Relaxed structures from a DFT study of Au on Pt's site at the top of the slip by 1/6[11-2] on (111) in Pt (Fm-3m)

They can include metastable forms and reference structures, such as a clean host or a free molecule. Learned potentials proposed many of the starting structures, and made any amorphous part.

A guest at one site (AuPt119), relaxed in r2SCAN with the slip held:
120
Lattice="8.3613 -4.8274 0 0 9.6548 0 -0.1672 1.5126 22.8473" pbc="T T T"
Pt 5.573 -1.609 1.091
Pt 1.394 0.805 1.091
Pt 4.181 0.805 1.091
Pt 6.968 0.805 1.09
Pt -0.001 3.219 1.093
Pt 2.787 3.218 1.091
Pt 5.575 3.219 1.093
Pt 1.393 5.632 1.09
Pt 4.181 5.632 1.091
Pt 6.968 5.632 1.091
Pt 0.001 8.045 1.091
Pt 2.787 8.045 1.092
Pt 4.181 -0.803 3.365
Pt 6.971 -0.807 3.364
Pt 0.001 1.608 3.365
Pt 2.787 1.609 3.368
Pt 5.573 1.608 3.365
Pt 1.395 4.023 3.365
Pt 4.179 4.022 3.365
Pt 6.964 4.021 3.364
Pt 0 6.436 3.366
Pt 2.787 6.44 3.364
Pt 5.574 6.436 3.366
Pt 1.393 8.852 3.365
Pt 6.971 -2.417 5.638
Pt 2.788 0.001 5.639
Pt 5.583 -0.006 5.627
Pt 1.395 2.414 5.639
Pt 4.18 2.413 5.64
Pt 6.964 2.411 5.638
Pt 0.004 4.827 5.639
Pt 2.787 4.838 5.627
Pt 5.57 4.826 5.639
Pt 1.392 7.246 5.638
Pt 4.182 7.245 5.639
Pt -0.008 9.65 5.626
Pt 5.574 -1.607 7.904
Pt 1.388 0.801 7.899
Pt 4.187 0.801 7.9
Pt 6.967 0.804 7.903
Pt 0.004 3.216 7.91
Pt 2.787 3.224 7.9
Pt 5.57 3.216 7.91
Pt 1.395 5.631 7.905
Pt 4.179 5.632 7.904
Pt 6.968 5.632 7.904
Pt 0 8.047 7.904
Pt 2.787 8.05 7.91
Pt 4.189 -0.819 10.213
Pt 6.969 -0.805 10.206
Pt -0.027 1.606 10.209
Au 2.785 1.609 10.229
Pt 5.602 1.61 10.207
Pt 1.385 4.038 10.214
Pt 4.195 4.046 10.208
Pt 6.967 4.022 10.204
Pt 0.003 6.433 10.205
Pt 2.788 6.437 10.208
Pt 5.573 6.44 10.206
Pt 1.378 8.829 10.209
Pt 8.199 -1.709 12.547
Pt 6.799 0.706 12.55
Pt 5.399 3.117 12.544
Pt 8.192 3.123 12.546
Pt 6.8 5.533 12.546
Pt 2.62 7.955 12.548
Pt 5.407 -1.712 12.551
Pt 1.223 0.706 12.556
Pt 4.033 0.696 12.575
Pt 2.619 3.144 12.575
Pt 1.221 5.538 12.552
Pt 4.011 5.535 12.551
Pt 6.797 -0.899 14.848
Pt 8.193 1.515 14.849
Pt 6.804 3.928 14.845
Pt 2.62 6.336 14.849
Pt 5.409 6.338 14.849
Pt 8.194 -3.312 14.851
Pt 4.012 -0.908 14.859
Pt 2.619 1.512 14.85
Pt 5.408 1.517 14.857
Pt 1.22 3.928 14.86
Pt 4.018 3.925 14.857
Pt 1.229 8.752 14.85
Pt 6.8 -2.509 17.117
Pt 2.62 -0.096 17.12
Pt 5.407 -0.097 17.12
Pt 8.192 -0.095 17.119
Pt 1.226 2.317 17.12
Pt 4.012 2.316 17.121
Pt 6.801 2.319 17.118
Pt 2.62 4.731 17.121
Pt 5.409 4.73 17.118
Pt 8.195 4.732 17.116
Pt 1.227 7.144 17.117
Pt 4.013 7.142 17.119
Pt 5.407 -1.706 19.389
Pt 8.194 -1.705 19.39
Pt 1.226 0.708 19.389
Pt 4.013 0.708 19.39
Pt 6.801 0.708 19.388
Pt 2.619 3.122 19.39
Pt 5.407 3.122 19.39
Pt 8.194 3.122 19.387
Pt 1.226 5.535 19.39
Pt 4.014 5.535 19.389
Pt 6.801 5.535 19.388
Pt 2.62 7.949 19.389
Pt 8.194 -3.315 21.663
Pt 4.013 -0.901 21.662
Pt 6.801 -0.901 21.663
Pt 2.62 1.512 21.664
Pt 5.407 1.512 21.663
Pt 8.194 1.512 21.663
Pt 1.226 3.926 21.665
Pt 4.014 3.927 21.664
Pt 6.801 3.926 21.663
Pt 2.62 6.34 21.664
Pt 5.407 6.34 21.663
Pt 1.226 8.754 21.662

A guest at one site (AuPt119), relaxed in r2SCAN with the slip held:
120
Lattice="8.3613 -4.8274 0 0 9.6548 0 -0.1672 1.5126 22.8473" pbc="T T T"
Pt 5.578 -1.611 1.088
Pt 1.393 0.805 1.093
Pt 4.18 0.804 1.089
Pt 6.968 0.805 1.09
Pt 0.001 3.218 1.089
Pt 2.786 3.217 1.089
Pt 5.571 3.216 1.088
Pt 1.394 5.635 1.089
Pt 4.18 5.632 1.09
Pt 6.968 5.631 1.089
Pt 0 8.047 1.089
Pt 2.787 8.047 1.089
Pt 4.192 -0.811 3.354
Pt 6.974 -0.806 3.366
Pt 0.001 1.609 3.367
Pt 2.787 1.609 3.367
Pt 5.57 1.605 3.366
Pt 1.394 4.035 3.354
Pt 4.175 4.022 3.366
Pt 6.957 4.016 3.354
Pt -0.002 6.442 3.366
Pt 2.789 6.442 3.366
Pt 5.578 6.432 3.366
Pt 1.394 8.851 3.367
Pt 6.97 -2.415 5.643
Pt 2.796 -0.005 5.626
Pt 5.575 0 5.636
Pt 1.394 2.423 5.626
Pt 4.178 2.412 5.642
Pt 6.968 2.414 5.636
Pt 0 4.827 5.637
Pt 2.787 4.827 5.636
Pt 5.574 4.827 5.636
Pt 1.393 7.244 5.642
Pt 4.181 7.241 5.636
Pt -0.008 9.65 5.627
Pt 5.573 -1.608 7.907
Au 1.395 0.805 7.926
Pt 4.196 0.804 7.91
Pt 6.968 0.804 7.907
Pt -0.008 3.231 7.911
Pt 2.795 3.231 7.911
Pt 5.575 3.219 7.906
Pt 1.394 5.631 7.907
Pt 4.18 5.632 7.907
Pt 6.952 5.632 7.911
Pt -0.007 8.033 7.91
Pt 2.795 8.032 7.91
Pt 4.175 -0.8 10.208
Pt 6.966 -0.803 10.213
Pt -0.019 1.616 10.233
Pt 2.807 1.62 10.232
Pt 5.58 1.611 10.21
Pt 1.394 4.015 10.209
Pt 4.184 4.027 10.211
Pt 6.972 4.025 10.207
Pt 0.001 6.432 10.211
Pt 2.787 6.434 10.213
Pt 5.57 6.439 10.211
Pt 1.39 8.831 10.233
Pt 5.408 -1.707 12.547
Pt 1.227 0.708 12.55
Pt 5.405 3.121 12.548
Pt 1.226 5.537 12.548
Pt 8.194 -1.699 12.559
Pt 4.014 0.704 12.556
Pt 6.799 0.71 12.551
Pt 2.616 3.124 12.557
Pt 8.193 3.122 12.553
Pt 4.014 5.533 12.551
Pt 6.8 5.534 12.552
Pt 2.625 7.946 12.559
Pt 6.802 -0.901 14.85
Pt 5.406 1.512 14.85
Pt 8.194 1.514 14.849
Pt 6.798 3.925 14.85
Pt 2.621 6.341 14.85
Pt 5.408 6.339 14.849
Pt 8.195 -3.316 14.851
Pt 4.017 -0.903 14.853
Pt 2.619 1.512 14.852
Pt 1.226 3.93 14.853
Pt 4.012 3.925 14.85
Pt 1.226 8.755 14.85
Pt 6.801 -2.51 17.117
Pt 2.619 -0.097 17.118
Pt 5.407 -0.097 17.116
Pt 8.194 -0.096 17.118
Pt 1.226 2.318 17.118
Pt 4.013 2.317 17.118
Pt 6.8 2.317 17.116
Pt 2.62 4.731 17.117
Pt 5.407 4.731 17.116
Pt 8.194 4.731 17.117
Pt 1.226 7.145 17.116
Pt 4.014 7.144 17.117
Pt 5.407 -1.706 19.387
Pt 8.194 -1.706 19.389
Pt 1.226 0.708 19.389
Pt 4.013 0.708 19.387
Pt 6.8 0.708 19.386
Pt 2.62 3.122 19.389
Pt 5.407 3.122 19.387
Pt 8.194 3.122 19.387
Pt 1.226 5.535 19.387
Pt 4.014 5.535 19.386
Pt 6.801 5.535 19.387
Pt 2.62 7.949 19.387
Pt 8.194 -3.315 21.662
Pt 4.013 -0.901 21.661
Pt 6.8 -0.9 21.663
Pt 2.62 1.512 21.662
Pt 5.407 1.513 21.66
Pt 8.194 1.512 21.66
Pt 1.226 3.926 21.662
Pt 4.014 3.927 21.663
Pt 6.801 3.926 21.661
Pt 2.62 6.34 21.66
Pt 5.407 6.341 21.661
Pt 1.226 8.752 21.663

A guest at one site (AuPt119), relaxed in r2SCAN with the slip held:
120
Lattice="8.3613 -4.8274 0 0 9.6548 0 -0.1672 1.5126 22.8473" pbc="T T T"
Pt 5.578 -1.613 1.091
Pt 1.393 0.805 1.089
Pt 4.193 0.798 1.078
Pt 6.974 0.804 1.091
Pt 0.001 3.218 1.088
Pt 2.787 3.218 1.088
Pt 5.57 3.214 1.091
Pt 1.394 5.645 1.078
Pt 4.175 5.631 1.091
Pt 6.956 5.625 1.078
Pt -0.002 8.051 1.091
Pt 2.789 8.051 1.091
Pt -0.011 1.603 3.348
Pt 2.798 1.603 3.348
Pt 1.394 4.035 3.349
Pt 4.181 -0.805 3.365
Pt 6.971 -0.806 3.37
Pt 5.576 1.608 3.366
Pt 4.178 4.021 3.37
Pt 6.967 4.022 3.366
Pt 0 6.438 3.366
Pt 2.787 6.438 3.366
Pt 5.573 6.435 3.366
Pt 1.394 8.854 3.37
Pt 6.953 -2.414 5.641
Pt 2.794 -0.012 5.641
Pt 5.574 0 5.642
Au 1.393 2.414 5.637
Pt 4.196 2.414 5.641
Pt 6.968 2.413 5.642
Pt -0.006 4.84 5.642
Pt 2.794 4.841 5.641
Pt 5.574 4.827 5.642
Pt 1.393 7.242 5.641
Pt 4.18 7.241 5.642
Pt -0.008 9.642 5.641
Pt 5.573 -1.609 7.914
Pt 1.393 0.795 7.926
Pt 4.178 0.806 7.908
Pt 6.968 0.804 7.914
Pt -0.009 3.223 7.927
Pt 2.796 3.223 7.927
Pt 5.575 3.218 7.914
Pt 1.394 5.629 7.909
Pt 4.181 5.632 7.914
Pt 6.97 5.633 7.908
Pt 0.001 8.045 7.914
Pt 2.787 8.046 7.914
Pt 4.175 -0.804 10.212
Pt 6.955 -0.796 10.225
Pt 0.001 1.61 10.212
Pt 2.785 1.61 10.212
Pt 5.57 1.614 10.212
Pt 1.393 4.021 10.213
Pt 4.192 4.03 10.225
Pt 6.974 4.024 10.212
Pt -0.002 6.431 10.213
Pt 2.789 6.43 10.213
Pt 5.578 6.441 10.212
Pt 1.394 8.836 10.226
Pt 8.195 -1.706 12.55
Pt 1.227 0.71 12.55
Pt 4.014 0.708 12.55
Pt 2.621 3.122 12.549
Pt 6.801 5.536 12.549
Pt 5.406 -1.706 12.551
Pt 6.799 0.708 12.554
Pt 5.408 3.122 12.554
Pt 8.194 3.122 12.552
Pt 1.226 5.535 12.551
Pt 4.014 5.536 12.554
Pt 2.619 7.948 12.554
Pt 8.195 -3.315 14.849
Pt 4.014 -0.902 14.849
Pt 6.802 -0.901 14.85
Pt 2.62 1.513 14.848
Pt 5.406 1.513 14.849
Pt 8.194 1.513 14.849
Pt 1.226 3.926 14.848
Pt 6.8 3.927 14.849
Pt 2.62 6.34 14.85
Pt 5.408 6.34 14.849
Pt 1.226 8.754 14.849
Pt 4.012 3.926 14.85
Pt 6.801 -2.51 17.115
Pt 2.62 -0.096 17.115
Pt 5.407 -0.096 17.114
Pt 8.194 -0.096 17.117
Pt 1.226 2.317 17.116
Pt 4.013 2.317 17.115
Pt 6.8 2.317 17.115
Pt 2.62 4.731 17.117
Pt 5.407 4.731 17.115
Pt 8.194 4.731 17.115
Pt 1.226 7.144 17.115
Pt 4.014 7.144 17.116
Pt 5.406 -1.705 19.385
Pt 8.194 -1.706 19.386
Pt 1.226 0.707 19.387
Pt 4.013 0.708 19.385
Pt 6.799 0.708 19.387
Pt 2.62 3.122 19.386
Pt 5.407 3.122 19.385
Pt 8.194 3.122 19.385
Pt 1.226 5.535 19.385
Pt 4.015 5.536 19.387
Pt 6.801 5.535 19.385
Pt 2.62 7.949 19.385
Pt 8.194 -3.314 21.659
Pt 4.014 -0.901 21.661
Pt 6.801 -0.902 21.659
Pt 2.62 1.514 21.659
Pt 5.41 1.511 21.659
Pt 8.195 1.512 21.659
Pt 1.226 3.926 21.661
Pt 4.013 3.926 21.659
Pt 6.8 3.926 21.661
Pt 2.619 6.34 21.659
Pt 5.404 6.338 21.659
Pt 1.226 8.757 21.659

A guest at one site (AuPt119), relaxed in r2SCAN with the slip held:
120
Lattice="8.3613 -4.8274 0 0 9.6548 0 -0.1672 1.5126 22.8473" pbc="T T T"
Pt 5.574 -1.61 1.09
Pt 1.384 0.799 1.074
Pt 4.191 0.799 1.074
Pt 6.968 0.804 1.09
Pt 0.002 3.217 1.094
Pt 2.787 3.229 1.074
Pt 5.572 3.217 1.094
Pt 1.393 5.633 1.09
Pt 4.181 5.633 1.09
Pt 6.967 5.632 1.09
Pt 0 8.045 1.09
Pt 2.787 8.048 1.094
Pt 4.188 -0.818 3.369
Pt 6.968 -0.804 3.369
Pt -0.015 1.609 3.369
Au 2.787 1.609 3.367
Pt 5.589 1.609 3.369
Pt 1.386 4.037 3.369
Pt 4.188 4.036 3.369
Pt 6.968 4.023 3.369
Pt 0 6.437 3.369
Pt 2.787 6.437 3.369
Pt 5.575 6.436 3.369
Pt 1.386 8.837 3.369
Pt 6.968 -2.413 5.644
Pt 5.573 0.001 5.64
Pt 6.968 2.414 5.644
Pt 0 4.828 5.644
Pt 2.787 4.825 5.641
Pt 5.574 4.828 5.644
Pt 1.394 7.241 5.645
Pt 4.181 7.241 5.645
Pt 0.002 9.656 5.64
Pt 2.787 -0.011 5.66
Pt 1.384 2.419 5.66
Pt 4.19 2.419 5.66
Pt 5.57 -1.608 7.912
Pt 1.394 0.804 7.915
Pt 4.181 0.805 7.914
Pt 6.965 0.808 7.912
Pt -0.01 3.223 7.924
Pt 2.787 3.218 7.914
Pt 5.584 3.224 7.924
Pt 1.392 5.628 7.912
Pt 4.182 5.628 7.912
Pt 6.971 5.635 7.912
Pt 0.004 8.046 7.912
Pt 2.787 8.035 7.924
Pt 4.181 -0.804 10.214
Pt 6.967 -0.804 10.214
Pt 0 1.608 10.215
Pt 2.787 1.609 10.213
Pt 5.573 1.609 10.214
Pt 1.394 4.022 10.214
Pt 4.18 4.023 10.214
Pt 6.968 4.022 10.213
Pt 0 6.436 10.211
Pt 2.788 6.436 10.214
Pt 5.574 6.437 10.211
Pt 1.393 8.851 10.215
Pt 5.409 -1.706 12.549
Pt 1.226 0.708 12.55
Pt 4.013 0.708 12.55
Pt 6.801 0.707 12.548
Pt 2.62 3.122 12.55
Pt 8.193 3.122 12.548
Pt 1.227 5.536 12.549
Pt 4.013 5.536 12.549
Pt 6.8 5.535 12.548
Pt 8.195 -1.706 12.551
Pt 5.406 3.121 12.55
Pt 2.62 7.95 12.55
Pt 8.194 -3.315 14.847
Pt 4.013 -0.901 14.847
Pt 6.801 -0.901 14.847
Pt 2.62 1.512 14.848
Pt 5.407 1.512 14.847
Pt 8.194 1.513 14.846
Pt 1.226 3.926 14.848
Pt 4.013 3.926 14.848
Pt 6.8 3.926 14.847
Pt 2.62 6.34 14.847
Pt 5.407 6.34 14.846
Pt 1.226 8.754 14.847
Pt 6.8 -2.51 17.113
Pt 2.62 -0.097 17.115
Pt 5.407 -0.097 17.113
Pt 8.193 -0.096 17.114
Pt 1.226 2.317 17.114
Pt 4.014 2.317 17.114
Pt 6.801 2.317 17.113
Pt 2.62 4.731 17.113
Pt 5.408 4.731 17.114
Pt 8.194 4.731 17.113
Pt 1.226 7.145 17.113
Pt 4.014 7.144 17.113
Pt 5.407 -1.706 19.385
Pt 8.194 -1.706 19.383
Pt 1.227 0.709 19.383
Pt 4.013 0.709 19.383
Pt 6.802 0.706 19.383
Pt 2.62 3.122 19.385
Pt 5.407 3.121 19.383
Pt 8.194 3.122 19.385
Pt 1.227 5.535 19.383
Pt 4.013 5.535 19.383
Pt 6.799 5.534 19.383
Pt 2.62 7.952 19.383
Pt 8.184 -3.32 21.649
Pt 5.417 1.507 21.649
Pt 2.62 6.351 21.649
Pt 4.015 -0.897 21.661
Pt 6.804 -0.904 21.661
Pt 2.62 1.513 21.659
Pt 8.198 1.512 21.661
Pt 1.227 3.926 21.659
Pt 4.013 3.926 21.659
Pt 6.797 3.923 21.661
Pt 5.403 6.339 21.661
Pt 1.225 8.757 21.661

A guest at one site (AuPt119), relaxed in r2SCAN with the slip held:
120
Lattice="8.3613 -4.8274 0 0 9.6548 0 -0.1672 1.5126 22.8473" pbc="T T T"
Pt 5.574 -1.609 1.093
Au 1.394 0.805 1.092
Pt 4.196 0.805 1.093
Pt 6.968 0.805 1.093
Pt -0.008 3.232 1.093
Pt 2.795 3.232 1.093
Pt 5.574 3.218 1.093
Pt 1.393 5.632 1.094
Pt 4.181 5.632 1.093
Pt 6.952 5.632 1.093
Pt -0.008 8.032 1.093
Pt 2.795 8.032 1.093
Pt 4.179 -0.803 3.368
Pt 6.968 -0.804 3.373
Pt -0.01 1.614 3.387
Pt 2.797 1.614 3.387
Pt 5.574 1.61 3.372
Pt 1.394 4.021 3.369
Pt 4.181 4.023 3.373
Pt 6.97 4.024 3.368
Pt 0 6.436 3.373
Pt 2.787 6.436 3.373
Pt 5.574 6.437 3.372
Pt 1.393 8.839 3.388
Pt 2.787 0 5.646
Pt 5.571 0.003 5.644
Pt 1.394 2.413 5.645
Pt 6.972 2.415 5.644
Pt -0.001 4.823 5.644
Pt 2.788 4.823 5.644
Pt 5.577 4.831 5.644
Pt 4.177 7.242 5.644
Pt 0 9.655 5.646
Pt 6.958 -2.408 5.655
Pt 4.19 2.419 5.655
Pt 1.394 7.229 5.655
Pt 5.572 -1.608 7.914
Pt 1.394 0.805 7.913
Pt 4.18 0.805 7.914
Pt 6.968 0.805 7.912
Pt 0 3.217 7.914
Pt 2.787 3.217 7.914
Pt 5.577 3.22 7.914
Pt 1.393 5.63 7.914
Pt 4.181 5.632 7.912
Pt 6.968 5.632 7.914
Pt 0.001 8.046 7.914
Pt 2.786 8.046 7.914
Pt 4.182 -0.805 10.21
Pt 6.968 -0.805 10.212
Pt 0 1.609 10.212
Pt 2.787 1.61 10.212
Pt 5.574 1.608 10.211
Pt 1.394 4.024 10.211
Pt 4.18 4.023 10.212
Pt 6.966 4.022 10.21
Pt 0 6.437 10.211
Pt 2.787 6.437 10.212
Pt 5.574 6.436 10.211
Pt 1.393 8.851 10.212
Pt 5.407 -1.705 12.547
Pt 8.194 -1.706 12.548
Pt 1.226 0.707 12.549
Pt 4.013 0.708 12.546
Pt 6.8 0.708 12.547
Pt 2.62 3.121 12.548
Pt 5.407 3.122 12.547
Pt 8.194 3.122 12.547
Pt 1.226 5.535 12.547
Pt 4.013 5.535 12.548
Pt 6.801 5.536 12.547
Pt 2.62 7.949 12.547
Pt 8.194 -3.315 14.845
Pt 4.014 -0.901 14.845
Pt 6.8 -0.901 14.846
Pt 2.62 1.512 14.845
Pt 5.407 1.513 14.844
Pt 8.194 1.513 14.845
Pt 1.226 3.926 14.845
Pt 4.014 3.927 14.846
Pt 6.8 3.926 14.845
Pt 2.62 6.34 14.845
Pt 5.407 6.34 14.845
Pt 1.226 8.753 14.846
Pt 6.801 -2.511 17.111
Pt 2.62 -0.096 17.111
Pt 5.409 -0.098 17.111
Pt 8.195 -0.097 17.111
Pt 1.226 2.317 17.113
Pt 4.013 2.317 17.111
Pt 6.801 2.317 17.113
Pt 2.619 4.731 17.111
Pt 5.405 4.729 17.111
Pt 8.194 4.732 17.111
Pt 1.226 7.147 17.111
Pt 4.013 7.145 17.113
Pt 5.41 -1.709 19.385
Pt 8.194 -1.706 19.383
Pt 1.226 0.709 19.384
Pt 4.023 0.702 19.373
Pt 6.804 0.707 19.385
Pt 2.62 3.122 19.383
Pt 5.404 3.118 19.385
Pt 8.193 3.126 19.385
Pt 1.226 5.547 19.373
Pt 4.009 5.534 19.385
Pt 6.791 5.53 19.373
Pt 2.621 7.953 19.385
Pt 8.184 -3.32 21.645
Pt 2.63 1.507 21.645
Pt 1.226 3.938 21.644
Pt 4.014 -0.902 21.66
Pt 6.802 -0.902 21.664
Pt 5.407 1.512 21.66
Pt 8.194 1.513 21.66
Pt 4.011 3.925 21.664
Pt 6.8 3.926 21.66
Pt 2.62 6.341 21.66
Pt 5.407 6.34 21.66
Pt 1.226 8.756 21.664
